Relaxed structures: LaCoPdP2

The outermost plane of Co on both faces of a (110) film of LaCoPdP2 was replaced by Fe, Ni or Ru. The film has 20 atoms in its cell. They relaxed, at the in-plane lattice that an earlier step gave it.

A (110) film of LaCoPdP2, about 8 Å thick ({100} on the underlying tetragonal axes), relaxed in PBEsol:
20
Lattice="9.3423 0 0 0 4.1042 0 0 0 19.1562" pbc="T T F"
P 4.748 0.022 6.399
La 2.547 2.074 6.539
P 7.902 2.074 6.477
Pd 9.195 0.022 6.713
Co 5.686 2.074 6.652
P 1.461 0.022 8.54
Co 3.7 0.022 8.525
La 6.898 0.022 8.543
Pd 0.05 2.074 8.563
P 4.664 2.074 8.584
P 4.678 0.022 10.572
Pd 9.293 0.022 10.593
La 2.444 2.074 10.613
Co 5.642 2.074 10.631
P 7.881 2.074 10.616
Pd 0.148 2.074 12.443
Co 3.656 0.022 12.504
La 6.795 0.022 12.617
P 1.44 0.022 12.679
P 4.594 2.074 12.757

A (110) film of LaCoPdP2, about 8 Å thick ({100} on the underlying tetragonal axes), relaxed in r2SCAN:
20
Lattice="9.3423 0 0 0 4.1042 0 0 0 19.1562" pbc="T T F"
P 4.745 0.022 6.322
P 7.9 2.074 6.397
La 2.542 2.074 6.467
Co 5.687 2.074 6.611
Pd 9.2 0.022 6.654
P 1.475 0.022 8.51
Co 3.718 0.022 8.507
La 6.909 0.022 8.523
Pd 0.064 2.074 8.535
P 4.673 2.074 8.56
P 4.67 0.022 10.596
Pd 9.278 0.022 10.621
La 2.433 2.074 10.633
Co 5.624 2.074 10.649
P 7.868 2.074 10.646
Co 3.655 0.022 12.545
Pd 0.143 2.074 12.502
La 6.8 0.022 12.689
P 1.442 0.022 12.759
P 4.598 2.074 12.834

A (110) film of LaCoPdP2, about 8 Å thick ({100} on the underlying tetragonal axes), with Fe for the outermost Co, spin-polarized, relaxed in PBEsol:
20
Lattice="9.3423 0 0 0 4.1042 0 0 0 19.3582" pbc="T T F"
P 4.707 0.022 6.432
P 7.905 2.074 6.586
La 2.503 2.074 6.653
Fe 5.686 2.074 6.696
Pd 9.204 0.022 6.821
P 1.473 0.022 8.635
Co 3.727 0.022 8.592
La 6.887 0.022 8.644
Pd 0.044 2.074 8.687
P 4.677 2.074 8.702
P 4.665 0.022 10.656
Pd 9.298 0.022 10.672
La 2.455 2.074 10.714
P 7.869 2.074 10.723
Co 5.615 2.074 10.767
Pd 0.139 2.074 12.537
Fe 3.656 0.022 12.663
La 6.839 0.022 12.705
P 1.437 0.022 12.773
P 4.635 2.074 12.927

A (110) film of LaCoPdP2, about 8 Å thick ({100} on the underlying tetragonal axes), with Fe for the outermost Co, spin-polarized, relaxed in r2SCAN (doubtful):
20
Lattice="9.3423 0 0 0 4.1042 0 0 0 19.3582" pbc="T T F"
P 4.585 0.022 6.29
Fe 5.719 2.074 6.526
P 8.02 2.074 6.475
La 2.452 2.074 6.579
Pd 9.228 0.022 6.777
Co 3.76 0.022 8.54
P 1.496 0.022 8.623
La 6.876 0.022 8.612
Pd 0.071 2.074 8.664
P 4.683 2.074 8.694
P 4.659 0.022 10.664
Pd 9.272 0.022 10.694
La 2.467 2.074 10.746
P 7.846 2.074 10.735
Co 5.582 2.074 10.818
Pd 0.114 2.074 12.581
Fe 3.624 0.022 12.832
La 6.89 0.022 12.779
P 1.322 0.022 12.883
P 4.757 2.074 13.069

A (110) film of LaCoPdP2, about 8 Å thick ({100} on the underlying tetragonal axes), with Ni for the outermost Co, relaxed in PBEsol:
20
Lattice="9.3423 0 0 0 4.1042 0 0 0 19.3582" pbc="T T F"
P 4.716 0.022 6.498
La 2.545 2.074 6.636
P 7.96 2.074 6.563
Ni 5.708 2.074 6.713
Pd 9.214 0.022 6.825
P 1.48 0.022 8.639
Co 3.726 0.022 8.618
La 6.889 0.022 8.634
Pd 0.057 2.074 8.67
P 4.66 2.074 8.697
P 4.683 0.022 10.662
Pd 9.286 0.022 10.688
La 2.454 2.074 10.725
Co 5.617 2.074 10.74
P 7.862 2.074 10.719
Pd 0.128 2.074 12.533
Ni 3.634 0.022 12.645
La 6.797 0.022 12.722
P 1.382 0.022 12.796
P 4.626 2.074 12.86

A (110) film of LaCoPdP2, about 8 Å thick ({100} on the underlying tetragonal axes), with Ni for the outermost Co, relaxed in r2SCAN:
20
Lattice="9.3423 0 0 0 4.1042 0 0 0 19.3582" pbc="T T F"
P 4.718 0.022 6.428
P 7.958 2.074 6.488
La 2.54 2.074 6.567
Ni 5.706 2.074 6.671
Pd 9.216 0.022 6.766
P 1.493 0.022 8.606
Co 3.746 0.022 8.597
La 6.9 0.022 8.617
Pd 0.074 2.074 8.638
P 4.665 2.074 8.677
P 4.677 0.022 10.681
Pd 9.268 0.022 10.721
La 2.442 2.074 10.742
Co 5.597 2.074 10.762
P 7.849 2.074 10.753
Pd 0.127 2.074 12.592
Ni 3.636 0.022 12.687
La 6.802 0.022 12.791
P 1.384 0.022 12.87
P 4.625 2.074 12.93

A (110) film of LaCoPdP2, about 8 Å thick ({100} on the underlying tetragonal axes), with Ru for the outermost Co, relaxed in PBEsol:
20
Lattice="9.3423 0 0 0 4.1042 0 0 0 19.3582" pbc="T T F"
P 4.614 0.022 6.488
P 8.092 2.074 6.544
La 2.429 2.074 6.628
Ru 5.744 2.074 6.553
Pd 9.267 0.022 6.803
Co 3.704 0.022 8.647
La 6.882 0.022 8.628
P 4.666 2.074 8.625
P 1.482 0.022 8.692
Pd 0.044 2.074 8.682
P 4.676 0.022 10.734
Pd 9.299 0.022 10.676
La 2.46 2.074 10.731
Co 5.638 2.074 10.711
P 7.86 2.074 10.666
Pd 0.076 2.074 12.556
La 6.914 0.022 12.73
P 1.25 0.022 12.814
Ru 3.598 0.022 12.806
P 4.729 2.074 12.87

A (110) film of LaCoPdP2, about 8 Å thick ({100} on the underlying tetragonal axes), with Ru for the outermost Co, relaxed in r2SCAN:
20
Lattice="9.3423 0 0 0 4.1042 0 0 0 19.3582" pbc="T T F"
P 4.62 0.022 6.36
P 8.112 2.074 6.421
La 2.435 2.074 6.537
Ru 5.767 2.074 6.557
Pd 9.277 0.022 6.744
P 1.493 0.022 8.644
Co 3.721 0.022 8.615
La 6.895 0.022 8.596
P 4.667 2.074 8.63
Pd 0.067 2.074 8.671
P 4.675 0.022 10.728
Pd 9.276 0.022 10.687
Co 5.621 2.074 10.744
P 7.85 2.074 10.714
La 2.448 2.074 10.762
Pd 0.065 2.074 12.614
Ru 3.576 0.022 12.801
La 6.907 0.022 12.822
P 1.23 0.022 12.937
P 4.722 2.074 12.999
